Relaxed structures from a DFT study of Zn on Ge's site at the 90° Shockley partial in Ge (Fd-3m)

They can include metastable forms and reference structures, such as a clean host or a free molecule. Learned potentials proposed many of the starting structures, and made any amorphous part.

The defect in the dipole's cell (Ge575Zn, charge -2), relaxed in r2SCAN:
576
Lattice="19.6782 -19.7375 0.0104 21.9969 19.7375 -0.0297 0 0 16.0607" pbc="T T T"
Ge 20.497 -16.857 0.015
Ge 22.779 -16.018 0.013
Ge 15.724 -13.58 0.008
Ge 22.692 -13.56 0.009
Ge 18.042 -12.745 0.013
Ge 24.971 -12.691 0.006
Ge 11.006 -10.306 0.016
Ge 18.018 -10.275 0.008
Ge 24.95 -10.248 0.002
Ge 20.34 -9.452 0.007
Ge 20.378 -6.988 0.007
Ge 15.732 -6.161 0.001
Ge 22.703 -6.161 0.002
Ge 29.586 -6.172 0.014
Ge 8.611 -6.145 0.009
Ge 15.837 -3.691 0.002
Ge 22.818 -3.699 0.002
Ge 29.646 -3.725 0.02
Ge 3.827 -2.875 0.021
Ge 18.21 -2.881 0
Ge 25.151 -2.872 -0.009
Ge 18.527 -0.428 0.008
Ge 1.127 0.413 0.033
Ge 7.671 2.918 -0.006
Ge 21.156 2.868 0
Ge 14.357 3.019 0.015
Ge 30.621 3.611 0.015
Ge 23.504 3.698 -0.001
Ge 37.79 3.686 -0.01
Ge 16.66 3.764 0.002
Ge 30.636 6.098 0.027
Ge 16.72 6.2 0.005
Ge 23.611 6.161 -0.002
Ge 32.991 6.926 -0.015
Ge 19.027 7.004 -0.003
Ge 25.954 6.973 0
Ge 25.982 9.443 -0.003
Ge 12.159 9.462 -0.015
Ge 19.047 9.452 0
Ge 14.458 10.262 0.02
Ge 21.35 10.281 -0.008
Ge 28.315 10.263 0.009
Ge 21.312 12.739 -0.01
Ge 28.287 12.741 -0.005
Ge 16.721 13.504 -0.012
Ge 23.617 13.565 -0.011
Ge 23.52 16.026 -0.013
Ge 18.89 16.835 -0.013
Ge 3.493 -0.412 0.082
Ge 7.95 0.45 0.071
Ge 14.429 12.695 0.05
Ge 31.944 -2.908 0.156
Ge 13.924 0.641 0.274
Ge 32.513 -0.541 0.658
Ge 11.604 0.649 1.304
Ge 34.788 -0.631 1.739
Ge 11.041 3.002 1.841
Ge 12.197 -6.084 1.942
Ge 12.234 -3.578 1.873
Ge 24.351 0.402 1.932
Ge 8.715 7.072 1.936
Ge 17.032 -16.859 2.015
Ge 19.327 -16.019 2.022
Ge 19.23 -13.561 2.017
Ge 26.123 -13.525 1.998
Ge 14.494 -12.807 2.015
Ge 21.532 -12.733 2.014
Ge 14.498 -10.308 2.009
Ge 21.503 -10.275 2.01
Ge 28.379 -10.244 1.981
Ge 16.836 -9.469 2.018
Ge 30.691 -9.486 2.001
Ge 9.837 -9.439 2.024
Ge 23.806 -9.437 2.011
Ge 30.689 -7.067 2.005
Ge 16.875 -6.987 2.021
Ge 23.84 -6.985 2.009
Ge 9.843 -6.929 2.012
Ge 19.221 -6.172 2.016
Ge 26.149 -6.163 2.001
Ge 5.032 -3.686 2.034
Ge 19.332 -3.704 2.019
Ge 26.25 -3.71 2.002
Ge 35.226 -3.018 2.012
Ge 21.683 -2.876 2.007
Ge 28.562 -2.904 2.033
Ge 7.355 -2.826 2.043
Ge 14.68 -2.817 1.986
Ge 21.976 -0.421 1.988
Ge 28.835 -0.442 1.958
Ge 17.493 0.422 2.036
Ge 39.376 0.415 1.99
Ge 4.261 2.887 2.014
Ge 17.72 2.879 2.013
Ge 24.662 2.858 1.995
Ge 34.154 3.506 1.988
Ge 27.056 3.64 1.986
Ge 20.042 3.703 2.009
Ge 6.506 3.77 1.98
Ge 13.27 3.899 1.996
Ge 34.151 6.032 1.987
Ge 27.129 6.125 1.997
Ge 20.146 6.16 2.005
Ge 13.298 6.304 2.009
Ge 29.486 6.936 2.042
Ge 15.608 7.036 2.012
Ge 22.466 6.993 2.003
Ge 29.501 9.435 2.021
Ge 15.61 9.463 2.023
Ge 22.499 9.456 2.003
Ge 17.905 10.277 2.009
Ge 24.821 10.281 2.001
Ge 17.864 12.719 2.007
Ge 24.793 12.748 2
Ge 20.15 13.555 2
Ge 27.114 13.583 2.002
Ge 20.049 16.006 1.99
Ge 22.328 16.847 1.993
Ge 22.022 19.31 2.008
Ge 32.977 -6.269 2.1
Ge 32.954 -3.845 2.146
Ge 15.179 -0.386 2.083
Ge 4.669 0.436 2.088
Ge 31.689 2.744 2.096
Ge 7.084 -0.354 2.196
Ge 31.139 0.317 2.444
Ge 11.742 -0.357 3.607
Ge 35.772 0.34 3.824
Ge 11.131 -2.765 3.909
Ge 38.182 -0.437 3.941
Ge 27.676 0.376 3.934
Ge 9.885 3.857 3.861
Ge 9.872 6.28 3.92
Ge 20.506 -16.851 4.03
Ge 22.785 -16.01 4.031
Ge 15.72 -13.591 4.019
Ge 22.688 -13.559 4.023
Ge 18.041 -12.755 4.022
Ge 24.976 -12.726 4.016
Ge 11.003 -10.311 4.026
Ge 18.019 -10.288 4.02
Ge 24.94 -10.282 4.014
Ge 20.341 -9.462 4.018
Ge 27.233 -9.46 3.997
Ge 13.331 -9.434 4.007
Ge 20.379 -7 4.018
Ge 27.24 -7.033 4.008
Ge 13.35 -6.928 3.984
Ge 29.55 -6.297 4.011
Ge 22.699 -6.166 4.015
Ge 8.682 -6.056 4.03
Ge 15.712 -6.134 4.025
Ge 29.576 -3.89 4.024
Ge 36.333 -3.778 4.042
Ge 15.79 -3.651 4.033
Ge 22.808 -3.708 4.011
Ge 8.67 -3.534 4.023
Ge 3.798 -2.884 4.031
Ge 18.185 -2.866 4.027
Ge 25.131 -2.883 4.005
Ge 3.479 -0.42 4.04
Ge 25.359 -0.425 3.984
Ge 1.153 0.425 4.015
Ge 20.874 0.413 4.029
Ge 28.167 2.811 4.035
Ge 35.478 2.812 3.973
Ge 14.293 2.908 3.98
Ge 21.166 2.868 4.013
Ge 7.62 3.017 4.014
Ge 16.606 3.709 4.016
Ge 23.514 3.696 4
Ge 37.799 3.677 3.988
Ge 16.698 6.163 4.017
Ge 23.621 6.165 4.005
Ge 32.995 6.915 4.007
Ge 19.009 6.98 4.012
Ge 25.966 6.979 4
Ge 12.159 7.075 4.014
Ge 19.036 9.431 4.011
Ge 12.153 9.494 4.02
Ge 26 9.46 4.004
Ge 14.468 10.246 4.04
Ge 21.339 10.27 4.011
Ge 28.337 10.304 4.015
Ge 21.304 12.727 4.008
Ge 28.334 12.798 4.007
Ge 16.721 13.519 4.027
Ge 23.606 13.555 4.005
Ge 23.501 16.012 4
Ge 18.9 16.845 3.999
Ge 18.501 -0.412 4.083
Ge 14.036 0.445 4.062
Ge 30.613 3.571 4.138
Ge 30.638 6.077 4.079
Ge 14.449 12.666 4.072
Ge 31.806 -2.99 4.177
Ge 8.053 0.629 4.299
Ge 31.222 -0.643 4.75
Ge 10.362 0.642 5.341
Ge 28.906 -0.641 5.768
Ge 39.352 0.405 5.947
Ge 10.921 2.984 5.87
Ge 17.009 -16.869 6.033
Ge 19.312 -16.032 6.037
Ge 19.218 -13.571 6.034
Ge 26.122 -13.509 6.038
Ge 14.546 -12.749 6.027
Ge 21.523 -12.745 6.032
Ge 14.523 -10.269 6.014
Ge 21.49 -10.287 6.03
Ge 28.386 -10.255 6
Ge 16.856 -9.452 6.025
Ge 23.794 -9.458 6.022
Ge 30.685 -9.456 6.036
Ge 9.836 -9.448 6.036
Ge 16.89 -6.981 6.022
Ge 23.818 -7.011 6.024
Ge 30.681 -7.035 6.044
Ge 9.843 -6.941 6.034
Ge 19.232 -6.17 6.023
Ge 26.123 -6.203 6.017
Ge 12.191 -6.094 6.009
Ge 26.184 -3.767 6.021
Ge 5.013 -3.705 6.027
Ge 19.344 -3.708 6.022
Ge 12.221 -3.59 5.984
Ge 28.486 -3.022 6.009
Ge 21.692 -2.876 6.02
Ge 35.171 -2.924 6.028
Ge 7.317 -2.822 6.019
Ge 34.9 -0.452 5.951
Ge 21.983 -0.423 6.03
Ge 24.315 0.421 6.008
Ge 4.267 2.901 6.028
Ge 17.704 2.871 6.027
Ge 24.634 2.875 6.019
Ge 13.232 3.744 5.997
Ge 20.037 3.694 6.017
Ge 27.008 3.684 6.018
Ge 34.311 3.653 6.024
Ge 6.517 3.794 6.042
Ge 34.223 6.131 6.014
Ge 13.267 6.189 6.005
Ge 20.142 6.155 6.018
Ge 27.108 6.155 6.019
Ge 8.731 7.05 5.956
Ge 15.575 6.987 6.027
Ge 22.466 6.982 6.014
Ge 15.595 9.425 6.043
Ge 22.497 9.445 6.015
Ge 29.493 9.453 6.028
Ge 17.897 10.244 6.02
Ge 24.819 10.267 6.012
Ge 17.869 12.686 6.018
Ge 24.788 12.734 6.009
Ge 20.147 13.555 6.014
Ge 27.104 13.569 6.01
Ge 20.056 16.014 6.01
Ge 22.338 16.852 6.009
Ge 22.041 19.32 5.986
Ge 32.982 -6.264 6.086
Ge 32.951 -3.842 6.136
Ge 14.634 -2.817 6.067
Ge 6.808 -0.383 6.128
Ge 4.506 0.434 6.069
Ge 17.321 0.426 6.094
Ge 31.984 2.795 6.138
Ge 29.464 6.964 6.051
Ge 14.895 -0.348 6.202
Ge 32.621 0.38 6.445
Ge 10.23 -0.389 7.619
Ge 10.851 -2.802 7.915
Ge 27.923 0.344 7.856
Ge 36.032 0.369 7.938
Ge 9.887 3.843 7.911
Ge 20.498 -16.856 8.047
Ge 22.78 -16.018 8.044
Ge 15.727 -13.573 8.044
Ge 22.692 -13.56 8.04
Ge 18.045 -12.742 8.044
Ge 24.971 -12.692 8.037
Ge 11.005 -10.305 8.047
Ge 18.018 -10.274 8.04
Ge 24.948 -10.249 8.033
Ge 13.342 -9.46 8.025
Ge 20.34 -9.453 8.038
Ge 27.25 -9.429 8.008
Ge 13.376 -6.97 8.001
Ge 20.375 -6.99 8.037
Ge 27.273 -6.989 8.025
Ge 15.731 -6.162 8.032
Ge 22.699 -6.164 8.033
Ge 29.581 -6.185 8.048
Ge 8.611 -6.143 8.039
Ge 36.319 -3.796 8.015
Ge 8.528 -3.667 8.027
Ge 15.836 -3.692 8.032
Ge 22.807 -3.702 8.033
Ge 18.209 -2.882 8.031
Ge 25.137 -2.876 8.025
Ge 18.523 -0.428 8.038
Ge 25.506 -0.429 7.956
Ge 38.342 -0.435 7.991
Ge 20.856 0.415 8.018
Ge 28.204 2.812 7.986
Ge 35.513 2.809 8.042
Ge 7.671 2.918 8.025
Ge 21.153 2.868 8.03
Ge 14.357 3.019 8.046
Ge 23.499 3.7 8.028
Ge 37.816 3.697 8.029
Ge 16.66 3.763 8.033
Ge 30.642 6.087 8.042
Ge 16.72 6.199 8.036
Ge 23.608 6.162 8.026
Ge 9.864 6.265 7.965
Ge 32.995 6.925 8.023
Ge 12.163 7.039 8.008
Ge 19.027 7.002 8.027
Ge 25.949 6.975 8.029
Ge 19.048 9.449 8.03
Ge 25.98 9.445 8.025
Ge 12.159 9.46 8.016
Ge 14.461 10.252 8.049
Ge 21.35 10.281 8.023
Ge 28.311 10.27 8.035
Ge 21.314 12.738 8.021
Ge 28.286 12.746 8.022
Ge 16.721 13.506 8.015
Ge 23.619 13.565 8.019
Ge 23.523 16.025 8.017
Ge 18.893 16.833 8.016
Ge 29.617 -3.738 8.058
Ge 3.828 -2.874 8.051
Ge 3.499 -0.41 8.112
Ge 1.135 0.416 8.062
Ge 7.952 0.45 8.102
Ge 30.62 3.582 8.074
Ge 14.434 12.682 8.083
Ge 31.932 -2.984 8.183
Ge 13.925 0.641 8.305
Ge 32.491 -0.639 8.717
Ge 11.605 0.649 9.335
Ge 34.799 -0.629 9.785
Ge 12.235 -3.578 9.903
Ge 11.041 3.002 9.871
Ge 19.229 -13.561 10.05
Ge 26.123 -13.526 10.029
Ge 21.532 -12.733 10.045
Ge 14.497 -10.308 10.042
Ge 21.502 -10.275 10.042
Ge 28.377 -10.246 10.013
Ge 30.69 -9.489 10.032
Ge 23.805 -9.438 10.042
Ge 30.684 -7.071 10.042
Ge 23.837 -6.986 10.04
Ge 9.844 -6.928 10.041
Ge 19.22 -6.173 10.048
Ge 26.146 -6.166 10.033
Ge 12.198 -6.083 9.973
Ge 26.244 -3.712 10.034
Ge 35.219 -3.025 10.045
Ge 21.68 -2.877 10.04
Ge 14.68 -2.817 10.017
Ge 21.967 -0.421 10.02
Ge 28.798 -0.443 9.982
Ge 24.337 0.405 9.97
Ge 39.376 0.416 10.019
Ge 4.261 2.887 10.046
Ge 17.72 2.879 10.045
Ge 24.658 2.86 10.022
Ge 34.156 3.506 10.044
Ge 27.051 3.646 10.02
Ge 20.042 3.702 10.04
Ge 6.506 3.769 10.011
Ge 13.271 3.899 10.027
Ge 34.15 6.033 10.029
Ge 27.126 6.129 10.022
Ge 20.146 6.159 10.036
Ge 13.298 6.304 10.041
Ge 15.608 7.035 10.044
Ge 22.466 6.993 10.034
Ge 8.714 7.07 9.967
Ge 29.501 9.437 10.036
Ge 22.499 9.455 10.034
Ge 17.905 10.276 10.036
Ge 24.821 10.28 10.032
Ge 17.865 12.717 10.035
Ge 24.793 12.748 10.03
Ge 20.151 13.554 10.03
Ge 27.114 13.583 10.032
Ge 20.051 16.005 10.024
Ge 22.329 16.846 10.021
Ge 22.022 19.31 10.028
Ge 17.034 -16.859 10.059
Ge 19.328 -16.019 10.057
Ge 14.494 -12.807 10.052
Ge 16.836 -9.469 10.05
Ge 9.838 -9.438 10.055
Ge 16.875 -6.988 10.052
Ge 32.976 -6.285 10.127
Ge 5.032 -3.686 10.064
Ge 19.331 -3.705 10.051
Ge 28.555 -2.906 10.076
Ge 7.355 -2.826 10.073
Ge 15.18 -0.386 10.114
Ge 4.671 0.436 10.12
Ge 17.495 0.422 10.069
Ge 29.484 6.938 10.06
Ge 15.61 9.463 10.057
Ge 32.953 -3.868 10.194
Ge 7.085 -0.354 10.227
Ge 31.686 2.747 10.152
Ge 31.088 0.327 10.439
Ge 11.741 -0.357 11.639
Ge 11.131 -2.766 11.939
Ge 35.764 0.316 11.915
Ge 9.885 3.856 11.892
Ge 24.973 -12.728 12.047
Ge 24.938 -10.285 12.045
Ge 20.34 -9.463 12.049
Ge 27.23 -9.463 12.028
Ge 13.331 -9.433 12.04
Ge 20.38 -6.999 12.049
Ge 27.237 -7.037 12.039
Ge 13.351 -6.927 12.015
Ge 29.543 -6.296 12.045
Ge 22.7 -6.165 12.047
Ge 22.812 -3.707 12.043
Ge 25.136 -2.88 12.04
Ge 25.366 -0.421 12.012
Ge 38.176 -0.439 11.96
Ge 1.147 0.422 12.042
Ge 27.681 0.382 11.979
Ge 35.458 2.792 12.037
Ge 14.293 2.908 12.011
Ge 21.168 2.869 12.044
Ge 7.619 3.017 12.045
Ge 16.606 3.71 12.048
Ge 23.517 3.696 12.033
Ge 37.779 3.668 12.025
Ge 16.698 6.164 12.05
Ge 23.623 6.164 12.035
Ge 9.872 6.28 11.951
Ge 32.991 6.916 12.047
Ge 19.009 6.981 12.042
Ge 25.969 6.979 12.031
Ge 12.159 7.075 12.044
Ge 19.036 9.432 12.041
Ge 26.001 9.459 12.033
Ge 21.339 10.269 12.042
Ge 28.34 10.298 12.042
Ge 21.303 12.727 12.039
Ge 28.335 12.793 12.035
Ge 23.606 13.554 12.035
Ge 23.5 16.012 12.03
Ge 18.899 16.845 12.028
Ge 20.505 -16.853 12.063
Ge 22.784 -16.012 12.063
Ge 15.717 -13.597 12.056
Ge 22.686 -13.561 12.054
Ge 18.037 -12.758 12.054
Ge 11.004 -10.312 12.057
Ge 18.018 -10.289 12.052
Ge 8.682 -6.057 12.061
Ge 15.713 -6.133 12.057
Ge 29.587 -3.891 12.06
Ge 36.336 -3.786 12.076
Ge 15.791 -3.65 12.064
Ge 8.67 -3.535 12.053
Ge 3.797 -2.886 12.061
Ge 18.186 -2.865 12.06
Ge 3.474 -0.421 12.067
Ge 18.504 -0.412 12.117
Ge 14.036 0.445 12.093
Ge 20.878 0.413 12.065
Ge 28.171 2.822 12.06
Ge 30.629 6.093 12.092
Ge 12.152 9.494 12.052
Ge 14.465 10.251 12.072
Ge 14.445 12.673 12.111
Ge 16.721 13.515 12.05
Ge 31.804 -2.966 12.186
Ge 30.605 3.605 12.187
Ge 8.051 0.629 12.331
Ge 31.369 -0.59 12.74
Ge 10.36 0.642 13.372
Ge 28.993 -0.63 13.76
Ge 10.921 2.984 13.9
Ge 14.526 -10.268 14.044
Ge 28.386 -10.255 14.03
Ge 26.125 -6.199 14.046
Ge 12.191 -6.094 14.04
Ge 26.204 -3.763 14.049
Ge 12.221 -3.59 14.015
Ge 28.503 -2.998 14.038
Ge 7.316 -2.823 14.049
Ge 34.811 -0.49 13.998
Ge 24.334 0.419 14.046
Ge 39.342 0.397 13.978
Ge 13.232 3.744 14.028
Ge 20.039 3.695 14.049
Ge 34.223 6.113 14.045
Ge 13.266 6.19 14.036
Ge 20.144 6.157 14.049
Ge 8.73 7.05 13.986
Ge 22.469 6.982 14.045
Ge 22.498 9.445 14.046
Ge 17.896 10.246 14.05
Ge 24.821 10.266 14.044
Ge 17.867 12.687 14.047
Ge 24.787 12.733 14.04
Ge 20.146 13.556 14.044
Ge 27.105 13.564 14.041
Ge 20.053 16.014 14.042
Ge 22.335 16.852 14.039
Ge 22.033 19.319 14.014
Ge 17.002 -16.876 14.064
Ge 19.305 -16.036 14.067
Ge 19.216 -13.575 14.065
Ge 26.121 -13.509 14.069
Ge 14.538 -12.747 14.059
Ge 21.521 -12.746 14.063
Ge 21.49 -10.288 14.06
Ge 23.794 -9.458 14.052
Ge 30.684 -9.453 14.067
Ge 9.836 -9.449 14.067
Ge 16.857 -9.447 14.056
Ge 16.894 -6.978 14.052
Ge 23.821 -7.009 14.054
Ge 30.684 -7.033 14.074
Ge 9.843 -6.942 14.064
Ge 19.235 -6.166 14.055
Ge 32.975 -6.235 14.118
Ge 5.013 -3.708 14.058
Ge 19.349 -3.705 14.053
Ge 21.697 -2.873 14.052
Ge 35.192 -2.92 14.056
Ge 14.634 -2.816 14.098
Ge 21.997 -0.421 14.064
Ge 4.5 0.432 14.099
Ge 17.323 0.427 14.125
Ge 31.897 2.731 14.147
Ge 4.266 2.9 14.059
Ge 17.706 2.872 14.058
Ge 24.641 2.874 14.051
Ge 34.221 3.632 14.055
Ge 27.013 3.682 14.051
Ge 6.516 3.793 14.073
Ge 27.112 6.153 14.051
Ge 15.574 6.991 14.058
Ge 29.466 6.965 14.082
Ge 15.593 9.43 14.074
Ge 29.493 9.451 14.059
Ge 32.953 -3.81 14.164
Ge 6.803 -0.384 14.158
Ge 14.895 -0.348 14.233
Zn 32.621 0.444 14.495
Ge 10.229 -0.389 15.65
Ge 10.851 -2.803 15.945
Ge 27.984 0.338 15.863
Ge 36.029 0.341 15.933
Ge 9.887 3.843 15.942
Ge 27.251 -9.425 16.038
Ge 13.377 -6.97 16.031
Ge 36.32 -3.804 16.042
Ge 25.551 -0.426 15.987
Ge 38.337 -0.435 16.03
Ge 20.862 0.415 16.048
Ge 28.219 2.814 16.018
Ge 35.488 2.782 16.04
Ge 9.864 6.265 15.995
Ge 12.163 7.041 16.038
Ge 13.342 -9.459 16.053
Ge 27.28 -6.983 16.053
Ge 8.527 -3.668 16.058
